Relaxed surfaces of Ge7Hf6Se7 (P4/nmm)

Miller indices refer to the conventional cell with roughly a = 3.7 Å, c = 55.3 Å. A slab's termination, or an adsorbate's site, needn't be the most stable one. Unless it was free, the lattice is the bulk crystal's, which may come from another functional.

A (001) slab (14 Ge, 12 Hf and 14 Se atoms), relaxed in r2SCAN+rVV10:
40
Lattice="3.7108 0 0 0 3.7108 0 0 0 67.2204" pbc="T T F"
Ge 2.783 2.783 7.513
Se 0.928 0.928 8.205
Se 2.783 2.783 10.13
Hf 0.928 0.928 11.041
Ge 2.783 0.928 13.188
Ge 0.928 2.783 13.188
Hf 2.783 2.783 15.322
Se 0.928 0.928 16.286
Se 2.783 2.783 18.259
Hf 0.928 0.928 19.223
Ge 2.783 0.928 21.358
Ge 0.928 2.783 21.358
Hf 2.783 2.783 23.494
Se 0.928 0.928 24.457
Se 2.783 2.783 26.428
Hf 0.928 0.928 27.391
Ge 2.783 0.928 29.526
Ge 0.928 2.783 29.526
Hf 2.783 2.783 31.661
Se 0.928 0.928 32.625
Se 2.783 2.783 34.596
Hf 0.928 0.928 35.559
Ge 2.783 0.928 37.694
Ge 0.928 2.783 37.694
Hf 2.783 2.783 39.829
Se 0.928 0.928 40.793
Se 2.783 2.783 42.764
Hf 0.928 0.928 43.727
Ge 2.783 0.928 45.862
Ge 0.928 2.783 45.862
Hf 2.783 2.783 47.997
Se 0.928 0.928 48.961
Se 2.783 2.783 50.934
Hf 0.928 0.928 51.898
Ge 2.783 0.928 54.032
Ge 0.928 2.783 54.032
Hf 2.783 2.783 56.179
Se 0.928 0.928 57.091
Se 2.783 2.783 59.016
Ge 0.928 0.928 59.708

A (113) slab (56 Ge, 48 Hf and 56 Se atoms), relaxed in r2SCAN+rVV10 with the first 60 atoms held:
160
Lattice="5.2479 0 0 2.6239 55.6633 0 0 0 25.3614" pbc="T T F"
Se 5.248 8.838 10.811
Se 5.248 27.322 10.801
Hf 2.624 28.275 10.937
Se 2.624 10.789 11.09
Ge 3.936 38.654 11.094
Ge 6.56 38.654 11.094
Hf 5.248 11.742 11.226
Hf 2.624 49.052 11.255
Ge 1.312 22.121 11.383
Ge 3.936 22.121 11.383
Se 5.248 49.95 11.383
Hf 5.248 32.5 11.541
Ge 1.312 5.586 11.672
Ge 3.936 5.586 11.672
Se 2.624 33.453 11.677
Se 2.624 51.89 11.66
Hf 2.624 15.968 11.829
Ge 5.248 52.566 11.757
Se 5.248 16.92 11.966
Se 5.248 35.403 11.955
Hf 2.624 36.356 12.091
Se 2.624 18.871 12.244
Ge 3.936 46.738 12.249
Ge 6.56 46.738 12.249
Ge 2.624 55.421 12.164
Se 2.624 0.434 12.261
Hf 5.248 19.824 12.38
Se 5.248 2.374 12.538
Ge 3.936 30.202 12.538
Ge 6.56 30.202 12.538
Hf 2.624 3.271 12.666
Hf 5.248 40.582 12.695
Ge 1.312 13.669 12.826
Ge 3.936 13.669 12.826
Se 2.624 41.535 12.831
Hf 2.624 24.048 12.984
Se 5.248 25.001 13.12
Se 5.248 43.486 13.11
Hf 2.624 44.441 13.246
Hf 5.248 7.512 13.272
Se 2.624 8.467 13.409
Se 2.624 26.951 13.399
Hf 5.248 27.904 13.535
Se 5.248 10.418 13.687
Ge 3.936 38.283 13.692
Ge 6.56 38.283 13.692
Hf 2.624 11.371 13.823
Hf 5.248 48.681 13.852
Ge 1.312 21.75 13.981
Ge 3.936 21.75 13.981
Se 2.624 49.579 13.98
Hf 2.624 32.129 14.138
Ge 1.312 5.215 14.269
Ge 3.936 5.215 14.269
Se 5.248 33.082 14.274
Se 5.248 51.519 14.257
Hf 5.248 15.597 14.427
Ge 2.624 52.195 14.354
Se 2.624 16.549 14.563
Se 2.624 35.032 14.553
Se 2.624 42.159 7.535
Ge 1.314 14.385 7.65
Ge 3.934 14.385 7.65
Se 5.248 25.641 7.803
Se 5.248 44.267 7.815
Hf 5.248 41.353 7.906
Se 2.624 9.091 8.045
Se 2.624 27.759 8.065
Hf 2.624 24.839 8.187
Hf 5.248 8.284 8.376
Se 5.248 11.128 8.41
Ge 3.943 38.972 8.423
Ge 6.553 38.972 8.423
Hf 2.624 44.92 8.367
Hf 5.248 28.458 8.578
Se 2.624 50.093 8.575
Hf 2.624 12.017 8.718
Ge 1.318 22.452 8.715
Ge 3.93 22.452 8.715
Se 5.248 52.104 8.786
Se 5.248 33.779 8.904
Hf 5.248 49.43 8.911
Ge 1.308 5.901 9.008
Ge 3.939 5.901 9.008
Ge 2.624 52.609 9.135
Hf 2.624 32.964 9.22
Hf 5.248 16.372 9.347
Se 2.624 17.318 9.285
Se 2.624 35.775 9.26
Ge 3.924 47.071 9.501
Ge 6.572 47.071 9.501
Se 5.248 0.869 9.571
Se 5.248 19.238 9.566
Hf 5.248 36.66 9.587
Ge 2.624 0.259 9.742
Ge 3.941 30.593 9.737
Ge 6.555 30.593 9.737
Se 2.624 2.804 9.842
Hf 2.624 20.122 9.885
Hf 2.624 40.952 10.149
Hf 5.248 3.575 10.158
Ge 1.316 14.036 10.198
Ge 3.932 14.036 10.198
Hf 5.248 24.435 10.431
Se 5.248 41.935 10.359
Se 2.624 25.421 10.644
Se 2.624 43.791 10.617
Hf 2.624 7.903 10.693
Hf 5.248 44.789 10.673
Se 5.248 18.451 14.72
Hf 5.248 35.968 14.677
Hf 2.624 19.437 14.933
Ge 3.942 46.361 14.865
Ge 6.554 46.361 14.865
Se 5.248 0.062 15.133
Se 2.624 1.996 15.096
Ge 3.94 29.836 15.167
Ge 6.556 29.836 15.167
Hf 2.624 40.285 15.19
Hf 5.248 2.931 15.259
Ge 5.248 55.041 15.425
Hf 5.248 23.75 15.479
Se 5.248 41.171 15.504
Ge 1.318 13.287 15.622
Ge 3.93 13.287 15.622
Hf 5.248 44.022 15.721
Hf 2.624 7.268 15.759
Se 2.624 24.634 15.798
Se 2.624 43.087 15.786
Hf 2.624 27.5 16.017
Se 5.248 8.137 16.085
Hf 5.248 10.927 16.145
Se 5.248 26.554 16.079
Ge 3.93 37.982 16.365
Ge 6.566 37.982 16.365
Hf 2.624 48.377 16.361
Se 2.624 10.116 16.471
Ge 1.306 21.421 16.649
Ge 3.942 21.421 16.649
Hf 5.248 31.857 16.647
Se 5.248 49.152 16.673
Hf 2.624 15.418 16.787
Ge 5.248 51.726 16.813
Ge 1.301 5.022 16.903
Ge 3.947 5.022 16.903
Se 2.624 32.746 16.953
Hf 2.624 35.597 16.988
Se 2.624 51.072 17.006
Hf 5.248 19.034 17.178
Se 5.248 16.114 17.3
Se 5.248 34.781 17.318
Ge 3.938 45.994 17.41
Ge 6.558 45.994 17.41
Hf 2.624 2.712 17.544
Se 2.624 18.233 17.561
Ge 3.937 29.487 17.714
Ge 6.559 29.487 17.714
Ge 2.624 55.201 17.651
Se 2.624 0.006 17.936
Se 5.248 2.084 18.015

A (107) slab (56 Ge, 48 Hf and 56 Se atoms), relaxed in r2SCAN+rVV10 with the first 58 atoms held:
160
Lattice="3.7108 0 0 0 60.9194 0 0 0 28.2924" pbc="T T F"
Ge 2.783 40.349 11.815
Ge 2.783 49.317 11.94
Hf 2.783 1.746 12.079
Hf 0.928 6.412 12.227
Hf 2.783 10.729 12.211
Ge 0.928 58.663 12.244
Hf 2.783 19.696 12.335
Hf 0.928 15.381 12.353
Hf 0.928 24.347 12.477
Hf 2.783 28.661 12.459
Hf 0.928 33.313 12.601
Hf 2.783 37.627 12.583
Hf 0.928 42.279 12.725
Hf 2.783 46.596 12.709
Ge 2.783 55.264 12.692
Hf 0.928 51.262 12.857
Ge 0.928 3.691 12.996
Ge 0.928 12.659 13.121
Ge 0.928 21.626 13.245
Se 0.928 0.134 13.37
Ge 0.928 30.591 13.369
Se 0.928 9.067 13.479
Ge 0.928 39.558 13.493
Se 0.928 18.034 13.603
Ge 0.928 48.526 13.618
Se 0.928 26.999 13.727
Se 0.928 35.965 13.851
Se 0.928 44.933 13.976
Se 0.928 53.855 14.079
Se 2.783 58.49 14.213
Se 2.783 6.493 14.317
Se 2.783 15.461 14.441
Se 2.783 24.426 14.565
Ge 2.783 2.9 14.674
Se 2.783 33.392 14.689
Ge 2.783 11.868 14.799
Se 2.783 42.359 14.814
Ge 2.783 20.834 14.923
Se 2.783 51.291 14.922
Ge 2.783 29.8 15.047
Ge 2.783 38.766 15.171
Ge 2.783 47.735 15.297
Hf 2.783 0.164 15.435
Hf 0.928 4.83 15.584
Hf 2.783 9.146 15.567
Ge 0.928 57.081 15.6
Hf 0.928 13.799 15.709
Hf 2.783 18.113 15.692
Hf 0.928 22.765 15.833
Hf 2.783 27.079 15.816
Hf 2.783 36.045 15.94
Hf 0.928 31.73 15.957
Ge 2.783 53.682 16.049
Hf 0.928 40.697 16.082
Hf 2.783 45.014 16.065
Hf 0.928 49.68 16.214
Ge 0.928 2.109 16.352
Ge 0.928 11.077 16.477
Se 2.783 1.66 6.902
Se 2.783 9.802 7.57
Se 2.783 18.657 7.713
Se 2.783 53.722 7.721
Ge 2.783 6.088 7.816
Se 2.783 27.6 7.839
Ge 2.783 14.872 7.916
Ge 0.928 0.239 8.014
Ge 2.783 23.805 8.038
Se 2.783 36.554 7.959
Se 2.783 45.468 8.077
Ge 2.783 32.762 8.162
Ge 2.783 41.703 8.278
Ge 2.783 50.438 8.381
Ge 2.783 56.043 8.666
Hf 2.783 3.496 8.838
Hf 0.928 8.212 8.85
Hf 2.783 12.236 9.001
Hf 0.928 17.064 8.97
Hf 2.783 21.168 9.129
Hf 0.928 26.01 9.093
Hf 0.928 34.965 9.218
Hf 2.783 30.126 9.254
Hf 0.928 43.883 9.348
Hf 2.783 39.068 9.373
Hf 0.928 52.632 9.354
Ge 0.928 5.479 9.497
Hf 2.783 47.897 9.524
Ge 0.928 14.3 9.606
Ge 0.928 23.24 9.73
Ge 0.928 32.197 9.854
Se 0.928 1.833 9.981
Ge 0.928 41.136 9.972
Ge 0.928 49.977 10.094
Se 0.928 10.668 10.198
Se 0.928 19.587 10.313
Se 0.928 55.381 10.284
Se 0.928 28.544 10.436
Se 0.928 37.497 10.561
Se 0.928 46.393 10.715
Se 2.783 59.97 10.844
Se 2.783 8.119 10.945
Se 2.783 17.033 11.058
Se 2.783 25.988 11.18
Se 2.783 34.948 11.303
Ge 2.783 4.529 11.368
Se 2.783 43.886 11.432
Se 2.783 52.826 11.446
Ge 2.783 13.464 11.465
Ge 2.783 22.42 11.585
Ge 2.783 31.383 11.709
Ge 0.928 20.043 16.584
Ge 0.928 29.006 16.707
Ge 0.928 37.961 16.827
Se 0.928 59.52 16.846
Se 0.928 7.54 16.86
Ge 0.928 46.896 16.924
Se 0.928 16.478 16.989
Se 0.928 25.438 17.113
Se 0.928 34.393 17.235
Se 0.928 43.306 17.347
Se 0.928 52.375 17.448
Se 2.783 5.033 17.577
Se 2.783 13.929 17.731
Se 2.783 22.882 17.857
Se 2.783 31.839 17.979
Se 2.783 56.964 18.008
Se 2.783 40.758 18.094
Ge 2.783 1.449 18.198
Ge 2.783 10.29 18.321
Se 2.783 49.592 18.312
Ge 2.783 19.229 18.438
Ge 2.783 28.186 18.563
Ge 2.783 37.126 18.686
Hf 0.928 3.529 18.769
Ge 2.783 45.947 18.796
Hf 2.783 7.543 18.945
Hf 0.928 12.358 18.919
Hf 2.783 59.713 18.938
Hf 0.928 21.299 19.038
Hf 2.783 16.461 19.075
Hf 2.783 25.416 19.199
Hf 0.928 30.258 19.163
Hf 2.783 34.361 19.322
Hf 0.928 39.19 19.291
Hf 2.783 43.214 19.443
Hf 0.928 47.93 19.454
Ge 0.928 56.302 19.627
Ge 0.928 0.988 19.912
Ge 0.928 9.723 20.014
Ge 0.928 18.664 20.131
Se 0.928 5.958 20.215
Se 0.928 14.872 20.333
Ge 0.928 27.62 20.255
Ge 2.783 51.187 20.279
Ge 0.928 36.553 20.377
Se 0.928 23.826 20.453
Ge 0.928 45.338 20.476
Se 0.928 32.769 20.579
Se 0.928 58.623 20.571
Se 0.928 41.624 20.722
Se 0.928 49.766 21.391

A (113) slab (56 Ge, 48 Hf and 56 Se atoms), relaxed in r2SCAN+rVV10 with the first 69 atoms held:
160
Lattice="5.2479 0 0 2.6239 55.6633 0 0 0 26.0985" pbc="T T F"
Se 5.248 11.16 10.958
Ge 3.936 39.026 10.963
Ge 6.56 39.026 10.963
Hf 2.624 12.113 11.094
Hf 5.248 49.423 11.123
Ge 1.312 22.492 11.252
Ge 3.936 22.492 11.252
Se 2.624 50.321 11.252
Hf 2.624 32.871 11.409
Ge 1.312 5.957 11.54
Ge 3.936 5.957 11.54
Se 5.248 33.824 11.545
Se 5.248 52.261 11.529
Ge 2.624 52.937 11.625
Hf 5.248 16.339 11.698
Se 2.624 17.291 11.834
Se 2.624 35.774 11.824
Ge 2.624 0.129 12.033
Hf 5.248 36.727 11.96
Se 5.248 0.805 12.13
Se 5.248 19.242 12.113
Ge 3.936 47.109 12.118
Ge 6.56 47.109 12.118
Hf 2.624 20.195 12.249
Se 2.624 2.745 12.407
Ge 3.936 30.573 12.406
Ge 6.56 30.573 12.406
Hf 5.248 3.642 12.535
Hf 2.624 40.953 12.564
Ge 1.312 14.04 12.695
Ge 3.936 14.04 12.695
Se 5.248 41.906 12.7
Hf 5.248 24.42 12.853
Se 2.624 25.372 12.989
Se 2.624 43.857 12.979
Hf 2.624 7.883 13.141
Hf 5.248 44.812 13.115
Se 5.248 8.838 13.277
Se 5.248 27.322 13.267
Hf 2.624 28.275 13.403
Se 2.624 10.789 13.556
Ge 3.936 38.654 13.561
Ge 6.56 38.654 13.561
Hf 5.248 11.742 13.692
Hf 2.624 49.052 13.721
Ge 1.312 22.121 13.85
Ge 3.936 22.121 13.85
Se 5.248 49.95 13.849
Hf 5.248 32.5 14.007
Ge 1.312 5.586 14.138
Ge 3.936 5.586 14.138
Se 2.624 33.453 14.143
Se 2.624 51.89 14.126
Ge 5.248 52.566 14.223
Hf 2.624 15.968 14.296
Se 5.248 16.92 14.432
Se 5.248 35.403 14.422
Hf 2.624 36.356 14.558
Ge 2.624 55.421 14.631
Se 2.624 0.434 14.727
Se 2.624 18.871 14.71
Ge 3.936 46.738 14.716
Ge 6.56 46.738 14.716
Hf 5.248 19.824 14.847
Se 5.248 2.374 15.004
Ge 3.936 30.202 15.004
Ge 6.56 30.202 15.004
Hf 2.624 3.271 15.133
Hf 5.248 40.582 15.161
Ge 1.311 14.76 7.519
Ge 3.937 14.76 7.519
Se 5.248 9.477 7.967
Se 2.624 11.502 8.306
Hf 2.624 8.695 8.356
Ge 3.935 39.365 8.407
Ge 6.561 39.365 8.407
Se 5.248 50.384 8.421
Hf 5.248 12.397 8.593
Ge 1.312 22.853 8.695
Ge 3.936 22.853 8.695
Se 2.624 52.431 8.703
Se 2.624 34.075 8.779
Hf 2.624 49.728 8.799
Ge 1.314 6.299 8.901
Ge 3.934 6.299 8.901
Ge 5.248 52.9 8.974
Hf 5.248 33.258 9.11
Hf 2.624 16.744 9.214
Se 5.248 17.683 9.162
Se 5.248 36.113 9.151
Se 2.624 1.292 9.34
Se 2.624 19.606 9.444
Ge 5.248 0.645 9.54
Hf 2.624 37.005 9.46
Ge 3.941 47.367 9.475
Ge 6.555 47.367 9.475
Se 5.248 3.18 9.732
Ge 3.943 30.867 9.729
Ge 6.553 30.867 9.729
Hf 5.248 20.489 9.756
Hf 2.624 3.957 10.027
Se 2.624 42.295 10.018
Ge 1.307 14.41 10.068
Ge 3.94 14.41 10.068
Hf 5.248 41.35 10.085
Se 5.248 25.77 10.314
Se 5.248 44.204 10.31
Hf 2.624 24.829 10.377
Hf 5.248 8.288 10.592
Se 2.624 27.683 10.596
Hf 2.624 45.082 10.631
Se 2.624 9.262 10.827
Hf 5.248 28.568 10.908
Se 2.624 41.578 15.201
Hf 2.624 24.041 15.442
Se 5.248 43.441 15.447
Ge 1.309 13.652 15.492
Ge 3.939 13.652 15.492
Se 5.248 25.043 15.491
Hf 5.248 7.608 15.634
Se 2.624 26.91 15.738
Hf 2.624 44.43 15.657
Hf 5.248 27.899 15.949
Se 2.624 8.487 15.964
Hf 2.624 11.288 16.014
Hf 5.248 48.734 16.233
Se 5.248 10.475 16.334
Ge 3.927 38.27 16.353
Ge 6.568 38.27 16.353
Hf 2.624 32.196 16.511
Se 2.624 49.511 16.525
Ge 1.306 21.731 16.65
Ge 3.942 21.731 16.65
Hf 5.248 15.774 16.655
Ge 2.624 52.046 16.716
Ge 1.317 5.33 16.779
Ge 3.931 5.33 16.779
Se 5.248 33.084 16.84
Hf 5.248 35.9 16.876
Se 5.248 51.397 16.92
Se 2.624 16.461 17.193
Hf 2.624 19.368 17.164
Se 2.624 35.084 17.193
Ge 5.248 55.463 17.281
Ge 3.939 46.394 17.377
Ge 6.557 46.394 17.377
Hf 5.248 2.972 17.455
Se 5.248 18.554 17.494
Hf 2.624 40.44 17.45
Se 5.248 0.27 17.561
Hf 5.248 23.909 17.739
Ge 3.929 29.879 17.673
Ge 6.566 29.879 17.673
Se 2.624 2.318 17.836
Hf 5.248 44.012 17.901
Se 5.248 41.106 18.005
Hf 2.624 27.496 18.191
Se 2.624 24.579 18.291
Se 2.624 43.21 18.274
Se 5.248 26.685 18.563

A (112) slab (56 Ge, 48 Hf and 56 Se atoms), relaxed in r2SCAN+rVV10 with the first 62 atoms held:
160
Lattice="5.2479 0 0 0 55.3533 0 0 0 25.3324" pbc="T T F"
Se 0 11.534 10.681
Hf 2.624 12.492 10.772
Hf 2.624 41.369 10.886
Se 0 42.327 10.977
Hf 0 16.741 11.176
Ge 1.312 30.993 11.216
Ge 3.936 30.993 11.216
Se 2.624 44.289 11.164
Se 2.624 17.699 11.268
Hf 0 45.249 11.256
Ge 1.312 6.363 11.506
Ge 3.936 6.363 11.506
Se 0 19.66 11.454
Hf 2.624 20.619 11.546
Hf 2.624 49.514 11.662
Se 0 50.417 11.748
Se 2.624 52.367 11.934
Hf 0 24.867 11.95
Se 2.624 25.825 12.042
Ge 1.312 39.12 11.99
Ge 3.936 39.12 11.99
Ge 0 53.047 11.998
Se 0 27.787 12.228
Ge 2.624 0.565 12.272
Se 0 1.245 12.336
Ge 1.312 14.492 12.28
Ge 3.936 14.492 12.28
Hf 2.624 28.745 12.32
Se 2.624 3.195 12.522
Hf 0 4.098 12.608
Hf 0 32.993 12.724
Se 2.624 33.952 12.815
Ge 1.312 47.248 12.764
Ge 3.936 47.248 12.764
Hf 2.624 8.363 13.014
Se 0 35.913 13.002
Se 0 9.323 13.106
Ge 1.312 22.618 13.054
Ge 3.936 22.618 13.054
Hf 2.624 36.871 13.094
Se 2.624 11.285 13.293
Hf 0 12.243 13.384
Hf 0 41.12 13.498
Se 2.624 42.078 13.589
Hf 2.624 16.492 13.789
Ge 1.312 30.745 13.828
Ge 3.936 30.745 13.828
Se 0 44.04 13.776
Se 0 17.451 13.88
Hf 2.624 45 13.868
Ge 1.312 6.115 14.118
Ge 3.936 6.115 14.118
Se 2.624 19.412 14.067
Hf 0 20.37 14.158
Hf 0 49.265 14.274
Se 2.624 50.168 14.36
Se 0 52.118 14.546
Hf 2.624 24.619 14.562
Ge 1.312 38.871 14.602
Ge 3.936 38.871 14.602
Ge 2.624 52.799 14.61
Se 0 25.577 14.654
Se 2.624 34.343 7.497
Ge 1.318 47.698 7.563
Ge 3.93 47.698 7.563
Se 0 36.457 7.674
Se 0 9.722 7.766
Ge 1.31 23.103 7.849
Ge 3.938 23.103 7.849
Se 2.624 11.849 7.925
Hf 0 33.553 7.905
Hf 2.624 8.948 8.186
Hf 2.624 37.15 8.191
Se 2.624 42.497 8.19
Hf 0 12.571 8.409
Se 0 17.886 8.481
Ge 1.305 31.193 8.535
Ge 3.943 31.193 8.535
Hf 0 41.709 8.548
Se 0 44.516 8.457
Se 2.624 19.903 8.747
Hf 2.624 45.404 8.74
Ge 1.315 6.59 8.829
Ge 3.932 6.59 8.829
Hf 2.624 17.099 8.834
Hf 0 20.795 9.028
Se 2.624 50.594 9.034
Hf 0 49.773 9.145
Se 0 52.518 9.124
Ge 1.319 39.365 9.19
Ge 3.929 39.365 9.19
Se 0 26.099 9.347
Ge 2.624 53.117 9.447
Ge 1.309 14.751 9.469
Ge 3.939 14.751 9.469
Hf 2.624 25.161 9.452
Se 2.624 28.029 9.536
Se 2.624 1.585 9.617
Ge 0 0.967 9.814
Se 0 3.519 9.81
Hf 0 28.925 9.814
Hf 2.624 4.299 10.088
Ge 1.32 47.477 10.128
Ge 3.928 47.477 10.128
Hf 2.624 33.251 10.162
Se 0 34.247 10.33
Ge 1.311 22.866 10.412
Ge 3.937 22.866 10.412
Hf 0 8.634 10.451
Se 2.624 36.118 10.491
Hf 0 37.119 10.495
Se 2.624 9.631 10.615
Se 2.624 27.482 14.721
Ge 1.31 14.251 14.922
Ge 3.938 14.251 14.922
Hf 0 28.478 14.888
Se 0 2.943 15.087
Se 2.624 1.018 15.188
Hf 2.624 3.88 15.212
Hf 2.624 32.81 15.23
Ge 0 0.362 15.449
Hf 0 8.233 15.502
Se 0 33.708 15.509
Ge 1.306 46.963 15.531
Ge 3.942 46.963 15.531
Hf 0 36.578 15.587
Se 2.624 35.638 15.695
Se 2.624 9.119 15.779
Hf 2.624 11.968 15.882
Ge 1.308 22.362 15.866
Ge 3.94 22.362 15.866
Se 0 11.034 15.991
Hf 2.624 40.935 16.008
Hf 0 44.626 16.211
Hf 0 16.323 16.307
Se 0 41.825 16.291
Hf 2.624 20.015 16.5
Ge 1.318 30.538 16.508
Ge 3.93 30.538 16.508
Se 2.624 17.213 16.587
Se 2.624 43.852 16.564
Hf 2.624 49.119 16.65
Ge 1.322 6.032 16.763
Ge 3.926 6.032 16.763
Se 0 19.228 16.854
Hf 0 24.545 16.926
Hf 2.624 28.178 17.149
Se 0 49.697 17.123
Ge 0 52.276 17.142
Ge 1.314 38.633 17.172
Ge 3.934 38.633 17.172
Se 2.624 25.268 17.408
Se 2.624 51.715 17.375
Hf 0 3.746 17.508
Ge 1.31 14.02 17.487
Ge 3.938 14.02 17.487
Se 0 27.396 17.569
Ge 2.624 0.579 17.723
Se 0 1.048 17.967
Se 2.624 3.133 18.001

A (112) slab (56 Ge, 48 Hf and 56 Se atoms), relaxed in r2SCAN+rVV10 with the first 64 atoms held:
160
Lattice="5.2479 0 0 0 55.3533 0 0 0 25.3341" pbc="T T F"
Ge 1.312 6.363 10.732
Ge 3.936 6.363 10.732
Se 0 19.66 10.68
Hf 2.624 20.619 10.772
Hf 2.624 49.514 10.888
Se 0 50.417 10.974
Hf 0 24.867 11.176
Ge 1.312 39.12 11.216
Ge 3.936 39.12 11.216
Se 2.624 52.367 11.16
Ge 0 53.047 11.224
Se 2.624 25.825 11.268
Ge 2.624 0.565 11.498
Ge 1.312 14.492 11.506
Ge 3.936 14.492 11.506
Se 0 27.787 11.454
Hf 2.624 28.745 11.546
Se 0 1.245 11.562
Se 2.624 3.195 11.748
Hf 0 4.098 11.834
Hf 0 32.993 11.95
Se 2.624 33.952 12.042
Ge 1.312 47.248 11.99
Ge 3.936 47.248 11.99
Hf 2.624 8.363 12.24
Se 0 35.913 12.228
Se 0 9.323 12.332
Ge 1.312 22.618 12.28
Ge 3.936 22.618 12.28
Hf 2.624 36.871 12.32
Se 2.624 11.285 12.519
Hf 0 12.243 12.61
Hf 0 41.12 12.724
Se 2.624 42.078 12.815
Hf 2.624 16.492 13.015
Se 0 44.04 13.002
Se 0 17.451 13.106
Ge 1.312 30.745 13.054
Ge 3.936 30.745 13.054
Hf 2.624 45 13.094
Ge 1.312 6.115 13.344
Ge 3.936 6.115 13.344
Se 2.624 19.412 13.293
Hf 0 20.37 13.384
Hf 0 49.265 13.5
Se 2.624 50.168 13.586
Hf 2.624 24.619 13.788
Ge 1.312 38.871 13.828
Ge 3.936 38.871 13.828
Se 0 52.118 13.772
Ge 2.624 52.799 13.836
Se 0 25.577 13.88
Ge 0 0.316 14.11
Ge 1.312 14.243 14.118
Ge 3.936 14.243 14.118
Se 2.624 27.538 14.066
Se 2.624 0.996 14.175
Hf 0 28.496 14.158
Se 0 2.947 14.36
Hf 2.624 3.849 14.446
Hf 2.624 32.744 14.562
Ge 1.312 47 14.602
Ge 3.936 47 14.602
Se 0 33.703 14.654
Se 2.624 42.458 7.496
Se 0 44.575 7.677
Se 0 17.842 7.766
Ge 1.31 31.229 7.848
Ge 3.938 31.229 7.848
Se 2.624 19.97 7.927
Hf 0 41.671 7.904
Ge 1.309 6.626 8.169
Ge 3.939 6.626 8.169
Hf 2.624 17.06 8.185
Hf 2.624 45.252 8.198
Se 2.624 50.427 8.164
Se 0 52.446 8.271
Hf 0 20.693 8.408
Se 0 26.011 8.481
Ge 1.305 39.313 8.534
Ge 3.943 39.313 8.534
Hf 0 49.785 8.531
Ge 2.624 52.968 8.603
Se 2.624 28.028 8.747
Se 2.624 1.592 8.777
Ge 1.318 14.7 8.826
Ge 3.93 14.7 8.826
Hf 2.624 25.224 8.834
Ge 0 0.953 8.991
Se 0 3.511 9.047
Hf 0 28.921 9.028
Ge 1.324 47.451 9.231
Ge 3.924 47.451 9.231
Hf 2.624 4.291 9.316
Se 0 34.224 9.347
Ge 1.308 22.876 9.468
Ge 3.94 22.876 9.468
Hf 2.624 33.286 9.452
Se 2.624 36.154 9.537
Se 2.624 9.602 9.642
Hf 0 8.666 9.753
Se 0 11.532 9.826
Hf 0 37.05 9.814
Hf 2.624 12.428 10.105
Hf 2.624 41.372 10.163
Se 0 42.364 10.329
Hf 0 16.76 10.446
Ge 1.311 30.992 10.412
Ge 3.937 30.992 10.412
Se 2.624 44.227 10.499
Hf 0 45.227 10.508
Se 2.624 17.755 10.613
Se 2.624 35.608 14.721
Hf 0 8.136 14.826
Se 2.624 9.136 14.835
Ge 1.311 22.371 14.922
Ge 3.937 22.371 14.922
Hf 0 36.604 14.888
Se 0 10.999 15.006
Hf 2.624 11.991 15.171
Hf 2.624 40.935 15.229
Hf 0 16.314 15.52
Se 0 41.831 15.508
Hf 0 44.697 15.581
Se 2.624 43.761 15.692
Se 2.624 17.209 15.797
Hf 2.624 20.077 15.883
Ge 1.308 30.487 15.866
Ge 3.94 30.487 15.866
Se 0 19.139 15.987
Hf 2.624 49.072 16.018
Ge 1.324 5.912 16.103
Ge 3.924 5.912 16.103
Hf 0 24.443 16.306
Se 0 49.853 16.287
Ge 0 52.41 16.343
Hf 2.624 28.139 16.5
Ge 1.318 38.663 16.508
Ge 3.93 38.663 16.508
Se 2.624 25.335 16.587
Se 2.624 51.771 16.557
Ge 2.624 0.395 16.731
Hf 0 3.579 16.803
Ge 1.305 14.05 16.8
Ge 3.943 14.05 16.8
Se 0 27.352 16.853
Hf 0 32.67 16.926
Se 0 0.917 17.063
Hf 2.624 8.111 17.136
Hf 2.624 36.303 17.149
Se 2.624 2.936 17.17
Ge 1.309 46.737 17.165
Ge 3.939 46.737 17.165
Hf 0 11.692 17.431
Se 2.624 33.393 17.407
Ge 1.31 22.134 17.486
Ge 3.938 22.134 17.486
Se 0 35.521 17.569
Se 0 8.788 17.657
Se 2.624 10.905 17.838
